Relaxed point defects in Bi4Se3S3 (Pmc21)

Each is one defect in a periodic cell, named by the atoms that it adds and removes. Nearby atoms may have rearranged, and its site needn't be the most stable one. Unless it was free, the lattice is the bulk crystal's, which may come from another functional.

One S vacancy (Bi24S17Se18, charge +2), relaxed in r2SCAN+rVV10:
59
Lattice="0 11.3119 0 0 0 11.5725 12.1862 0 0" pbc="T T T"
Bi 4.055 1.029 0.003
Se 8.122 6.954 0.45
Se 0.021 6.921 0.481
Se 4.046 6.926 0.488
S 6.127 2.267 1.187
S 10.192 2.266 1.179
S 2.06 2.398 1.233
Bi 2.036 8.928 1.724
Bi 6.114 8.917 1.689
Bi 10.146 8.921 1.681
Se 4.066 10.783 2.424
Se 8.127 10.782 2.383
Se 12.183 10.786 2.419
S 6.068 5.026 3.117
S 10.183 5.024 3.106
Bi 8.129 3.388 3.648
Bi 11.956 3.026 3.741
Bi 4.272 3.038 3.752
S 0.13 7.753 4.208
S 3.962 7.767 4.221
S 8.139 7.767 4.158
Se 10.132 1.374 4.949
Se 2.024 1.278 4.958
Se 6.098 1.375 4.956
Bi 6.056 6.496 5.411
Bi 10.211 6.492 5.407
Bi 8.117 10.138 5.69
Bi 4.086 10.375 5.707
Bi 12.142 10.368 5.698
Bi 2.039 6.814 5.786
Se 0.051 4.317 6.133
Se 4.017 4.318 6.147
Se 8.12 4.374 6.207
S 6.083 9.035 6.961
S 10.119 9.027 6.964
S 1.992 9.189 7.05
Bi 2.018 2.395 7.456
Bi 6.081 2.475 7.528
Bi 10.149 2.476 7.516
Se 4.088 0.55 8.127
Se 12.144 0.544 8.113
Se 8.124 0.579 8.059
S 2.039 6.314 8.821
S 6.085 6.293 8.889
S 10.174 6.29 8.887
Bi 8.124 8.026 9.504
Bi 4.077 8.061 9.572
Bi 12.176 8.057 9.57
S 4.07 3.45 9.909
S 12.143 3.445 9.905
S 8.108 3.47 9.953
Se 2.046 10.016 10.783
Se 6.093 10.011 10.758
Se 10.179 10.019 10.754
Bi 2.018 4.747 11.046
Bi 10.147 4.789 11.149
Bi 6.083 4.784 11.152
Bi 8.146 0.978 11.519
Bi 0.049 1.023 11.563

One S vacancy (Bi24S17Se18, charge -2), relaxed in r2SCAN+rVV10:
59
Lattice="0 11.3119 0 0 0 11.5725 12.1862 0 0" pbc="T T T"
Se 12.127 6.933 0.436
Se 4.074 6.931 0.465
Se 8.134 6.92 0.485
Bi 3.435 1.686 0.67
S 10.32 2.276 1.147
S 6.423 2.334 1.238
Bi 2.024 8.887 1.701
Bi 10.167 8.934 1.688
Bi 6.095 8.958 1.664
Se 0.048 10.814 2.338
Se 8.147 10.788 2.38
Se 4.009 10.714 2.501
S 2.001 4.965 3.059
S 6.07 5.025 3.124
S 10.136 5.027 3.126
Bi 3.989 3.208 3.578
Bi 8.05 3.249 3.622
Bi 12.082 3.236 3.684
S 12.185 7.792 4.148
S 4.088 7.761 4.2
S 8.154 7.786 4.174
Se 2.044 1.305 4.928
Se 6.085 1.301 4.945
Se 10.15 1.301 4.946
Bi 2.078 6.449 5.369
Bi 6.086 6.445 5.442
Bi 10.161 6.512 5.415
Bi 4.03 10.316 5.729
Bi 8.087 10.263 5.673
Bi 12.167 10.274 5.68
Se 0.001 4.292 6.201
Se 8.118 4.306 6.214
Se 4.036 4.404 6.3
S 10.13 9.049 6.949
S 1.976 9.02 6.951
S 6.081 9.024 6.961
Bi 2.076 2.37 7.457
Bi 6.102 2.371 7.458
Bi 10.168 2.373 7.46
Se 0.022 0.506 8.113
Se 8.13 0.507 8.106
Se 4.074 0.509 8.179
S 6.103 6.249 8.934
S 2.035 6.327 8.922
S 10.152 6.286 8.859
Bi 0.024 8.14 9.528
Bi 4.139 8.061 9.538
Bi 8.104 8.075 9.562
S 8.102 3.448 9.894
S 0.031 3.498 9.889
S 3.973 3.441 10.153
Se 2.042 9.896 10.74
Se 10.17 9.944 10.738
Se 6.096 9.998 10.743
Bi 10.168 4.796 11.07
Bi 1.999 4.917 11.142
Bi 6.135 4.722 11.241
Bi 0.292 1.106 11.495
Bi 8.254 1.09 11.5

One S vacancy (Bi24S17Se18, charge -1, atomic moments summing to 0.7 μB), relaxed in r2SCAN+rVV10:
59
Lattice="0 11.3119 0 0 0 11.5725 12.1862 0 0" pbc="T T T"
Bi 3.665 1.43 0.329
Se 12.173 6.965 0.439
Se 8.142 6.922 0.48
Se 4.073 6.952 0.458
S 6.269 2.312 1.219
S 10.281 2.285 1.151
Bi 2.038 8.924 1.713
Bi 10.172 8.947 1.693
Bi 6.096 8.954 1.686
Se 0.038 10.828 2.362
Se 8.142 10.792 2.399
Se 4.043 10.764 2.476
S 2.008 4.921 3.032
S 10.133 5.019 3.146
S 6.069 5.02 3.153
Bi 4.053 3.216 3.664
Bi 12.091 3.23 3.714
Bi 8.066 3.255 3.665
S 12.177 7.793 4.134
S 4.088 7.772 4.172
S 8.131 7.788 4.192
Se 2.029 1.283 4.952
Se 6.082 1.307 4.97
Se 10.135 1.298 4.973
Bi 2.043 6.487 5.312
Bi 10.149 6.498 5.428
Bi 6.088 6.487 5.454
Bi 4.021 10.316 5.721
Bi 8.09 10.263 5.705
Bi 12.162 10.288 5.692
Se 4.033 4.324 6.22
Se 8.114 4.307 6.228
Se 12.179 4.301 6.221
S 1.979 8.997 6.928
S 6.06 9.029 6.972
S 10.123 9.044 6.961
Bi 2.037 2.345 7.483
Bi 6.082 2.353 7.491
Bi 10.148 2.369 7.485
Se 0.005 0.49 8.142
Se 8.118 0.504 8.142
Se 4.056 0.488 8.172
S 2.042 6.332 8.912
S 6.1 6.279 8.921
S 10.182 6.305 8.876
Bi 0.004 8.123 9.518
Bi 4.151 8.089 9.537
Bi 8.129 8.101 9.568
S 0.033 3.493 9.905
S 8.121 3.475 9.926
S 3.994 3.481 10.028
Se 10.164 9.97 10.749
Se 2.059 9.977 10.768
Se 6.12 9.991 10.756
Bi 10.18 4.796 11.109
Bi 2.018 4.912 11.109
Bi 6.124 4.759 11.205
Bi 0.254 1.088 11.512
Bi 8.21 1.076 11.526

One Se vacancy (Bi24S18Se17, charge +2), loosely relaxed in r2SCAN+rVV10:
59
Lattice="0 11.3119 0 0 0 11.5725 12.1862 0 0" pbc="T T T"
Bi 0.025 1.025 0.037
Se 4.036 6.911 0.441
Se 8.142 6.918 0.437
Se 12.182 6.916 0.414
S 2.065 2.292 1.221
S 6.126 2.262 1.189
S 10.185 2.285 1.218
Bi 2.033 8.893 1.62
Bi 10.159 8.888 1.615
Bi 6.1 8.909 1.691
Se 4.046 10.756 2.392
Se 8.141 10.755 2.394
Se 12.182 10.759 2.415
S 2.069 5.04 3.188
S 6.09 5.009 3.235
S 10.123 5.036 3.179
Bi 4.069 3.238 3.701
Bi 8.122 3.242 3.705
Bi 0.003 3.289 3.739
S 0.023 7.744 4.127
S 4.101 7.855 4.197
S 8.125 7.852 4.201
Se 6.089 1.3 5.006
Se 10.2 1.357 5.039
Se 1.979 1.361 5.054
Bi 2.064 6.516 5.445
Bi 10.128 6.508 5.444
Bi 6.1 6.712 5.453
Bi 12.173 10.088 5.452
Bi 4.01 10.382 5.736
Bi 8.146 10.379 5.731
Se 0.004 4.396 6.246
Se 4.076 4.294 6.281
Se 8.125 4.302 6.281
S 1.917 9.145 6.979
S 6.071 9.126 6.988
S 10.223 9.128 6.964
Bi 9.971 2.635 7.436
Bi 2.204 2.646 7.452
Bi 6.096 2.29 7.563
Se 4.004 0.549 8.174
Se 8.181 0.536 8.174
S 2.036 6.257 8.835
S 10.156 6.258 8.831
S 6.095 6.275 8.885
Bi 4.07 8.014 9.511
Bi 8.117 8.021 9.506
Bi 12.183 7.999 9.467
S 12.162 3.33 9.869
S 4.045 3.454 9.944
S 8.102 3.451 9.947
Se 2.027 10.012 10.707
Se 10.173 10.006 10.697
Se 6.104 9.988 10.751
Bi 1.997 4.734 11.104
Bi 10.164 4.735 11.1
Bi 6.08 4.775 11.157
Bi 4.079 0.972 11.557
Bi 8.146 0.975 11.555

One Se vacancy (Bi24S18Se17, charge -2), loosely relaxed in r2SCAN+rVV10:
59
Lattice="0 11.3119 0 0 0 11.5725 12.1862 0 0" pbc="T T T"
Se 0.069 6.976 0.508
Se 4.1 6.966 0.474
Se 8.172 7.007 0.483
S 6.21 2.243 1.183
S 10.22 2.237 1.199
S 2.117 2.262 1.195
Bi 6.166 8.926 1.652
Bi 2.077 8.95 1.752
Bi 10.196 8.887 1.798
Se 0.057 10.819 2.437
Se 4.106 10.827 2.396
Se 8.166 10.804 2.363
S 6.122 5.038 3.023
S 1.933 5.015 3.131
S 10.092 5.117 3.099
Bi 7.972 3.322 3.691
Bi 11.999 3.428 3.668
Bi 3.64 2.97 3.909
S 3.992 7.801 4.111
S 8.264 7.905 4.124
S 0.032 7.924 4.221
Se 6.034 1.393 4.923
Se 10.187 1.26 5.038
Bi 6.035 6.4 5.255
Bi 1.979 6.509 5.383
Bi 10.157 6.687 5.473
Bi 8.111 10.245 5.737
Bi 4.023 10.191 5.752
Bi 0.228 10.583 5.878
Se 12.174 4.307 6.225
Se 8.115 4.387 6.217
Se 4.095 4.467 6.208
Bi 1.966 1.952 6.503
S 6.03 8.988 6.953
S 2.081 8.998 7.079
S 9.906 8.962 7.093
Bi 6.012 2.477 7.414
Bi 10.135 2.321 7.547
Se 3.953 0.617 7.988
Se 8.015 0.562 8.156
Se 12.049 0.483 8.354
S 2.065 6.281 8.924
S 6.153 6.271 8.935
S 10.224 6.279 8.973
Bi 4.106 8.005 9.508
Bi 8.215 8.045 9.472
Bi 0.04 8.074 9.583
S 4.128 3.488 9.981
S 8.177 3.517 9.995
S 12.18 3.484 9.999
Se 6.137 10.021 10.729
Se 2.1 10.008 10.783
Se 10.225 9.963 10.824
Bi 2.069 4.755 11.151
Bi 6.122 4.799 11.237
Bi 10.204 4.753 11.252
Bi 0.054 0.967 11.54
Bi 4.123 1.026 11.541
Bi 8.182 1.006 11.485

One Bi vacancy (Bi23S18Se18, charge -3), relaxed in r2SCAN+rVV10:
59
Lattice="0 11.3119 0 0 0 11.5725 12.1862 0 0" pbc="T T T"
Bi 4.017 1.079 0.005
Bi 8.207 1.08 0.014
Se 4.073 6.894 0.437
Se 8.102 6.892 0.434
Se 12.18 6.921 0.478
S 6.118 2.259 1.153
S 2.305 2.433 1.339
S 9.919 2.454 1.342
Bi 6.088 8.84 1.643
Bi 10.215 8.932 1.723
Bi 1.959 8.951 1.722
Se 4.061 10.745 2.386
Se 8.114 10.736 2.387
Se 12.165 10.804 2.373
S 6.1 5.064 3.074
S 2.018 5.089 3.221
S 10.189 5.093 3.226
Bi 4.011 3.292 3.602
Bi 8.197 3.299 3.601
Bi 0.012 3.304 3.729
S 4.071 7.801 4.196
S 8.176 7.799 4.198
S 0.028 7.768 4.273
Se 6.091 1.321 4.922
Se 10.151 1.349 4.946
Se 2.042 1.354 4.952
Bi 6.114 6.457 5.394
Bi 2.076 6.549 5.54
Bi 10.155 6.547 5.545
Bi 12.174 10.357 5.596
Bi 4.069 10.314 5.689
Bi 8.079 10.315 5.676
Se 4.076 4.337 6.231
Se 8.129 4.336 6.234
Se 0.01 4.315 6.271
S 6.069 9.044 6.947
S 10.121 9.125 6.94
S 2.017 9.11 6.953
Bi 6.094 2.414 7.413
Bi 2.011 2.356 7.515
Bi 10.167 2.352 7.506
Se 0.002 0.488 8.117
Se 4.082 0.515 8.115
Se 8.109 0.51 8.107
S 6.09 6.308 8.842
S 2.012 6.288 8.88
S 10.175 6.303 8.862
Bi 3.982 8.096 9.547
Bi 8.197 8.104 9.544
Bi 12.185 8.053 9.557
S 3.998 3.445 9.892
S 8.151 3.439 9.879
S 12.176 3.327 10.044
Se 6.094 9.955 10.742
Se 2.021 9.961 10.767
Se 10.165 9.951 10.762
Bi 6.082 4.854 11.038
Bi 10.183 4.656 11.138
Bi 1.978 4.655 11.158

One interstitial S atom (Bi24S19Se18, charge -2), relaxed in r2SCAN+rVV10:
61
Lattice="0 11.3119 0 0 0 11.5725 12.1862 0 0" pbc="T T T"
Bi 0.031 1.441 0.208
Se 0.05 6.952 0.316
Se 4.031 6.815 0.442
Se 8.225 6.824 0.439
S 2.507 2.203 1.157
S 6.152 2.188 1.19
S 9.756 2.196 1.165
S 0.048 3.846 1.233
Bi 2.06 8.859 1.64
Bi 10.222 8.878 1.638
Bi 6.146 8.691 1.745
Se 4.167 10.637 2.335
Se 8.101 10.627 2.334
Se 0.034 10.738 2.438
S 6.122 4.997 3.173
S 2.124 5.016 3.329
S 10.13 5.015 3.312
Bi 4.111 3.246 3.761
Bi 8.144 3.244 3.763
Bi 0.036 3.337 3.89
S 4.132 7.732 4.232
S 8.161 7.738 4.226
S 0.06 7.686 4.265
Se 2.068 1.232 4.944
Se 10.164 1.235 4.933
Se 6.123 1.246 4.961
Bi 6.142 6.481 5.491
Bi 2.092 6.477 5.589
Bi 10.191 6.478 5.574
Bi 0.013 10.264 5.636
Bi 4.102 10.259 5.658
Bi 8.111 10.251 5.661
Se 4.115 4.241 6.315
Se 8.139 4.25 6.312
Se 0.033 4.375 6.456
S 2.05 9.073 6.945
S 10.135 9.054 6.945
S 6.09 8.989 6.986
Bi 2.049 2.254 7.477
Bi 6.11 2.325 7.514
Bi 10.177 2.259 7.473
Se 0.022 0.4 8.114
Se 4.102 0.399 8.112
Se 8.142 0.405 8.113
S 2.06 6.285 8.809
S 10.226 6.268 8.839
S 6.131 6.231 8.88
Bi 0.044 8.079 9.42
Bi 4.071 8.012 9.522
Bi 8.193 7.997 9.519
S 0.006 3.38 9.714
S 4.199 3.32 9.837
S 8.066 3.346 9.838
Se 2.065 9.966 10.733
Se 10.201 9.975 10.727
Se 6.137 9.721 10.785
Bi 2.031 4.667 11.07
Bi 6.118 4.661 11.082
Bi 10.187 4.679 11.126
Bi 4.252 0.894 11.438
Bi 8.024 0.908 11.41

One interstitial S atom (Bi24S19Se18, charge -1, atomic moments summing to 0.7 μB), relaxed in r2SCAN+rVV10:
61
Lattice="0 11.3119 0 0 0 11.5725 12.1862 0 0" pbc="T T T"
Bi 0.156 1.224 0.133
Se 8.26 6.845 0.431
Se 0.08 6.911 0.354
Se 4.089 6.855 0.449
S 2.514 2.144 1.135
S 9.933 2.138 1.243
S 6.215 2.196 1.159
S 12.125 3.595 1.284
Bi 6.174 8.743 1.748
Bi 2.124 8.887 1.665
Bi 10.247 8.881 1.669
Se 4.202 10.674 2.323
Se 8.164 10.672 2.346
Se 0.079 10.749 2.436
S 6.084 4.979 3.149
S 2.029 4.962 3.252
S 10.098 5.002 3.293
Bi 4.051 3.221 3.739
Bi 8.102 3.245 3.754
Bi 12.151 3.288 3.972
S 0.009 7.711 4.227
S 4.091 7.734 4.186
S 8.12 7.756 4.209
Se 2.029 1.237 4.949
Se 6.077 1.239 4.955
Se 10.112 1.224 4.976
Bi 2.037 6.472 5.503
Bi 6.098 6.472 5.451
Bi 10.16 6.476 5.53
Bi 4.058 10.243 5.659
Bi 8.082 10.241 5.682
Bi 12.167 10.266 5.686
Se 4.064 4.253 6.279
Se 8.107 4.256 6.3
Se 12.178 4.422 6.502
S 2.013 9.027 6.951
S 6.036 8.981 6.977
S 10.101 9.045 6.965
Bi 2.004 2.291 7.481
Bi 6.057 2.326 7.481
Bi 10.12 2.268 7.498
Se 4.053 0.421 8.107
Se 8.088 0.419 8.143
Se 12.18 0.419 8.135
S 10.252 6.293 8.822
S 2.116 6.262 8.863
S 6.166 6.251 8.884
Bi 4.131 7.997 9.508
Bi 8.224 8.041 9.52
Bi 0.1 8.078 9.465
S 0.086 3.38 9.745
S 4.179 3.392 9.866
S 8.131 3.388 9.865
Se 2.098 9.975 10.745
Se 10.256 9.954 10.738
Se 6.205 9.784 10.782
Bi 10.217 4.777 11.029
Bi 2.021 4.683 11.095
Bi 6.146 4.707 11.104
Bi 4.305 0.932 11.383
Bi 8.113 0.935 11.41

One interstitial Se atom (Bi24S18Se19, charge -2), loosely relaxed in r2SCAN+rVV10:
61
Lattice="0 11.3119 0 0 0 11.5725 12.1862 0 0" pbc="T T T"
Bi 12.148 1.433 0.177
Se 0.062 6.953 0.311
Se 4.033 6.805 0.443
Se 8.238 6.818 0.431
Se 2.523 2.191 1.215
S 6.172 2.178 1.179
S 9.739 2.207 1.187
S 0.03 3.841 1.222
Bi 2.086 8.869 1.634
Bi 10.237 8.868 1.646
Bi 6.155 8.664 1.759
Se 4.196 10.627 2.316
Se 8.107 10.609 2.336
Se 0.045 10.734 2.422
S 6.116 5.003 3.177
S 2.111 5.022 3.337
S 10.125 5.021 3.31
Bi 8.138 3.249 3.762
Bi 4.111 3.264 3.799
Bi 0.031 3.344 3.888
S 4.122 7.728 4.236
S 8.147 7.74 4.23
S 0.046 7.692 4.263
Se 10.149 1.24 4.932
Se 2.056 1.241 4.955
Se 6.114 1.255 4.961
Bi 6.134 6.482 5.502
Bi 2.077 6.481 5.595
Bi 10.181 6.479 5.571
Bi 0.001 10.263 5.624
Bi 4.094 10.259 5.641
Bi 8.102 10.259 5.668
Se 8.133 4.255 6.312
Se 4.103 4.263 6.353
Se 0.018 4.373 6.458
S 2.039 9.084 6.934
S 10.121 9.055 6.947
S 6.073 8.991 6.985
Bi 2.027 2.257 7.487
Bi 6.094 2.331 7.521
Bi 10.157 2.258 7.475
Se 0.006 0.4 8.11
Se 4.092 0.401 8.099
Se 8.127 0.403 8.119
S 2.07 6.291 8.799
S 10.245 6.275 8.828
S 6.152 6.228 8.88
Bi 0.078 8.086 9.416
Bi 4.1 7.995 9.521
Bi 8.212 8.003 9.514
S 0.01 3.384 9.704
S 4.219 3.313 9.836
S 8.082 3.344 9.839
Se 2.083 9.968 10.724
Se 10.214 9.968 10.732
Se 6.158 9.7 10.794
Bi 2.015 4.67 11.078
Bi 6.126 4.651 11.087
Bi 10.181 4.714 11.104
Bi 4.314 0.87 11.375
Bi 8.042 0.89 11.426

One interstitial Se atom (Bi24S18Se19, charge -1, atomic moments summing to 0.7 μB), loosely relaxed in r2SCAN+rVV10:
61
Lattice="0 11.3119 0 0 0 11.5725 12.1862 0 0" pbc="T T T"
Bi 0.069 1.195 0.098
Se 0.075 6.904 0.345
Se 4.076 6.842 0.439
Se 8.255 6.831 0.42
Se 2.505 2.134 1.231
S 9.898 2.143 1.239
S 6.219 2.185 1.155
S 12.148 3.561 1.267
Bi 2.122 8.883 1.661
Bi 10.241 8.866 1.673
Bi 6.175 8.716 1.76
Se 4.212 10.655 2.316
Se 8.155 10.655 2.341
Se 0.062 10.738 2.421
S 6.095 4.994 3.155
S 2.037 4.986 3.278
S 10.115 5.005 3.278
Bi 4.069 3.257 3.787
Bi 8.113 3.251 3.754
Bi 12.168 3.302 3.97
S 0.015 7.721 4.23
S 4.096 7.733 4.2
S 8.127 7.759 4.209
Se 2.038 1.244 4.963
Se 10.116 1.232 4.969
Se 6.085 1.25 4.958
Bi 2.039 6.477 5.527
Bi 6.108 6.484 5.468
Bi 10.17 6.478 5.523
Bi 4.063 10.245 5.648
Bi 8.091 10.249 5.681
Bi 12.168 10.268 5.675
Se 4.069 4.285 6.329
Se 8.117 4.262 6.299
Se 12.181 4.421 6.504
S 2.015 9.049 6.947
S 6.042 8.989 6.979
S 10.105 9.044 6.964
Bi 2.002 2.286 7.492
Bi 6.067 2.334 7.489
Bi 10.127 2.279 7.494
Se 4.064 0.425 8.103
Se 8.095 0.423 8.138
Se 12.175 0.417 8.13
S 2.11 6.28 8.828
S 10.247 6.288 8.818
S 6.165 6.244 8.882
Bi 4.131 8.004 9.507
Bi 8.216 8.024 9.508
Bi 0.095 8.087 9.458
S 0.062 3.374 9.73
S 4.174 3.385 9.869
S 8.13 3.386 9.861
Se 10.248 9.944 10.741
Se 2.101 9.967 10.738
Se 6.199 9.767 10.791
Bi 10.211 4.776 11.029
Bi 2.005 4.712 11.056
Bi 6.141 4.7 11.107
Bi 4.339 0.914 11.35
Bi 8.103 0.931 11.409

One interstitial Bi atom (Bi25S18Se18, charge +5), loosely relaxed in r2SCAN+rVV10:
61
Lattice="0 11.3119 0 0 0 11.5725 12.1862 0 0" pbc="T T T"
Bi 8.146 1.005 0.109
Se -0.001 6.924 0.445
Se 4.069 6.992 0.422
Se 8.153 7.028 0.354
S 2.002 2.303 1.187
S 6.124 2.289 1.245
S 10.268 2.395 1.257
Bi 10.045 8.885 1.61
Bi 2.193 8.847 1.686
Bi 6.102 8.933 1.684
Se 0.014 10.741 2.423
Se 4.085 10.774 2.434
Se 8.129 10.743 2.494
Bi 12.044 5.311 3.106
S 2.444 5.354 3.066
S 5.957 5.018 3.232
S 9.208 5.804 3.219
Bi 0.087 1.97 3.362
Bi 4.019 3.277 3.742
Bi 7.905 3.329 3.796
S 8.273 7.439 4.103
S 12.177 7.631 4.246
S 4.16 7.884 4.282
Se 6.117 1.346 5.032
Se 10.107 1.276 5.01
Se 2.12 1.2 5.072
Bi 6.048 6.445 5.569
Bi 2.164 6.591 5.59
Bi 4.133 10.244 5.726
Se 12.165 4.354 5.816
Bi 8.124 10.502 5.825
Bi 0.005 10.384 5.864
Bi 10.158 6.525 6.03
Se 4.056 4.302 6.293
Se 8.108 4.339 6.336
S 2.018 9.043 7.006
S 6.175 9.047 6.979
S 10.158 9.099 7.053
Bi 10.196 2.505 7.475
Bi 2.049 2.428 7.557
Bi 6.046 2.415 7.597
Se 4.014 0.558 8.209
Se 8.198 0.61 8.162
Se 12.184 0.561 8.173
S 10.183 6.361 8.849
S 2.045 6.332 8.863
S 6.109 6.309 8.899
Bi 8.067 8.156 9.444
Bi 4.092 8.074 9.481
Bi 0.062 8.16 9.487
S 12.178 3.459 9.878
S 8.1 3.407 9.958
S 4.078 3.469 9.99
Se 10.174 10.042 10.744
Se 2.051 10.005 10.788
Se 6.127 10.096 10.763
Bi 10.139 4.774 11.049
Bi 2.039 4.844 11.097
Bi 6.111 4.743 11.158
Bi 0.012 1.018 11.42
Bi 4.102 0.991 11.56

One interstitial Bi atom (Bi25S18Se18, charge +3), relaxed in r2SCAN+rVV10:
61
Lattice="0 11.3119 0 0 0 11.5725 12.1862 0 0" pbc="T T T"
Bi 4.075 1 0.024
Bi 8.146 0.995 0.018
Se 4.063 7.011 0.437
Se 8.121 7.012 0.443
Se 12.179 6.994 0.427
S 1.971 2.332 1.22
S 6.12 2.284 1.236
S 10.267 2.327 1.211
Bi 2.161 8.865 1.669
Bi 10.022 8.872 1.685
Bi 6.098 8.973 1.772
Se 12.183 10.73 2.396
Se 4.052 10.799 2.461
Se 8.127 10.812 2.463
Bi 0.03 5.207 2.854
S 2.685 5.43 3.071
S 9.549 5.374 3.065
S 6.099 5.065 3.282
Bi 12.174 1.976 3.459
Bi 4.153 3.331 3.765
Bi 8.014 3.306 3.773
S 0.029 7.542 4.064
S 8.024 7.96 4.324
S 4.195 7.967 4.356
Se 2.118 1.203 5.041
Se 10.048 1.217 5.05
Se 6.083 1.27 5.085
Bi 2.177 6.503 5.519
Bi 10.023 6.465 5.501
Bi 6.108 6.632 5.613
Se 0.01 4.291 5.656
Bi 4.099 10.313 5.828
Bi 8.095 10.293 5.823
Bi 12.165 10.352 5.878
Se 4.08 4.315 6.321
Se 8.108 4.315 6.321
S 1.945 9.005 7.007
S 10.18 8.995 7.014
S 6.085 9.138 7.182
Bi 2.009 2.487 7.48
Bi 10.147 2.483 7.511
Bi 6.077 2.348 7.606
Se 12.179 0.559 8.154
Se 3.943 0.605 8.27
Se 8.222 0.604 8.265
S 2.033 6.332 8.849
S 10.16 6.329 8.854
S 6.099 6.306 8.953
Bi 0.004 8.129 9.387
Bi 4.095 8.097 9.507
Bi 8.097 8.103 9.514
S 12.16 3.472 9.876
S 4.064 3.49 10.01
S 8.087 3.49 10.004
Se 2.042 10.002 10.775
Se 10.16 10.007 10.786
Se 6.1 10.081 10.817
Bi 2.031 4.847 11.064
Bi 10.127 4.851 11.071
Bi 6.084 4.757 11.224
Bi 0.022 1.039 11.442

One interstitial Bi atom (Bi25S18Se18, charge +4, atomic moments summing to 0.7 μB), relaxed in r2SCAN+rVV10:
61
Lattice="0 11.3119 0 0 0 11.5725 12.1862 0 0" pbc="T T T"
Bi 4.08 0.99 0.02
Bi 8.15 0.99 0.054
Se 4.064 6.99 0.436
Se 8.129 6.996 0.428
Se 12.182 6.952 0.451
S 1.982 2.328 1.217
S 6.123 2.281 1.23
S 10.265 2.349 1.238
Bi 2.162 8.864 1.677
Bi 6.088 8.947 1.739
Bi 10.024 8.877 1.673
Se 0 10.737 2.404
Se 4.061 10.783 2.455
Se 8.118 10.784 2.469
Bi 12.17 5.299 2.923
S 2.611 5.455 3.074
S 9.478 5.517 3.14
S 6.068 5.072 3.252
Bi 0.013 1.995 3.45
Bi 4.133 3.329 3.747
Bi 7.995 3.324 3.779
S 0.009 7.593 4.154
S 4.16 7.917 4.346
S 8.113 7.868 4.301
Se 2.13 1.197 5.039
Se 10.05 1.236 5.022
Se 6.085 1.291 5.037
Bi 2.158 6.516 5.594
Bi 6.102 6.591 5.598
Se 0.002 4.282 5.7
Bi 10.083 6.5 5.677
Bi 4.111 10.302 5.811
Bi 8.112 10.32 5.823
Bi 12.181 10.381 5.869
Se 4.08 4.319 6.301
Se 8.098 4.323 6.323
S 1.953 9.022 7.012
S 10.181 9.033 7.042
S 6.107 9.105 7.13
Bi 2.013 2.471 7.489
Bi 10.152 2.494 7.489
Bi 6.066 2.361 7.573
Se 3.96 0.584 8.237
Se 8.205 0.595 8.204
Se 12.174 0.573 8.154
S 2.03 6.331 8.844
S 6.102 6.302 8.923
S 10.176 6.332 8.851
Bi 0.016 8.143 9.402
Bi 4.099 8.087 9.51
Bi 8.099 8.1 9.506
S 12.163 3.458 9.875
S 8.102 3.446 9.97
S 4.065 3.466 9.986
Se 2.041 9.994 10.779
Se 10.166 10.004 10.776
Se 6.108 10.071 10.801
Bi 2.034 4.824 11.055
Bi 10.124 4.825 11.054
Bi 6.093 4.745 11.176
Bi 0.018 1.03 11.449

One interstitial Bi atom (Bi25S18Se18, charge +2, atomic moments summing to 0.7 μB), relaxed in r2SCAN+rVV10:
61
Lattice="0 11.3119 0 0 0 11.5725 12.1862 0 0" pbc="T T T"
Bi 4.077 0.993 0.008
Se 0 7.011 0.382
Se 4.065 6.99 0.44
Se 8.126 6.997 0.445
S 1.988 2.326 1.212
S 6.12 2.276 1.229
S 10.262 2.318 1.201
Bi 2.12 8.873 1.691
Bi 10.068 8.883 1.697
Bi 6.098 8.951 1.787
Se 0.002 10.72 2.37
Se 4.052 10.791 2.454
Se 8.132 10.805 2.453
Bi 0.033 5.18 2.738
S 9.573 5.339 3.092
S 2.662 5.428 3.101
S 6.1 5.064 3.273
Bi 12.173 2.107 3.461
Bi 4.154 3.332 3.777
Bi 8.012 3.293 3.787
S 0.016 7.598 4.138
S 8.032 7.951 4.314
S 4.187 7.963 4.359
Se 2.125 1.207 5.046
Se 10.042 1.235 5.056
Se 6.071 1.288 5.087
Bi 2.137 6.504 5.536
Bi 10.056 6.478 5.503
Bi 6.104 6.628 5.608
Se 0.017 4.281 5.755
Bi 4.107 10.319 5.833
Bi 8.087 10.298 5.809
Bi 12.171 10.334 5.818
Se 4.076 4.324 6.326
Se 8.099 4.314 6.326
S 1.957 9.034 7.002
S 10.156 9.02 7
S 6.094 9.111 7.185
Bi 1.985 2.481 7.471
Bi 10.148 2.486 7.506
Bi 6.07 2.356 7.612
Se 12.169 0.556 8.138
Se 3.962 0.593 8.279
Se 8.194 0.598 8.269
S 2.037 6.334 8.845
S 10.163 6.327 8.854
S 6.101 6.297 8.952
Bi 0.004 8.128 9.363
Bi 4.102 8.097 9.522
Bi 8.097 8.094 9.516
S 12.162 3.471 9.887
S 4.07 3.49 10.009
S 8.093 3.49 10.007
Se 2.049 9.994 10.783
Se 10.158 10.008 10.785
Se 6.103 10.053 10.827
Bi 2.036 4.837 11.058
Bi 10.121 4.845 11.076
Bi 6.085 4.775 11.238
Bi 0.026 1.023 11.443
Bi 8.144 0.989 11.571
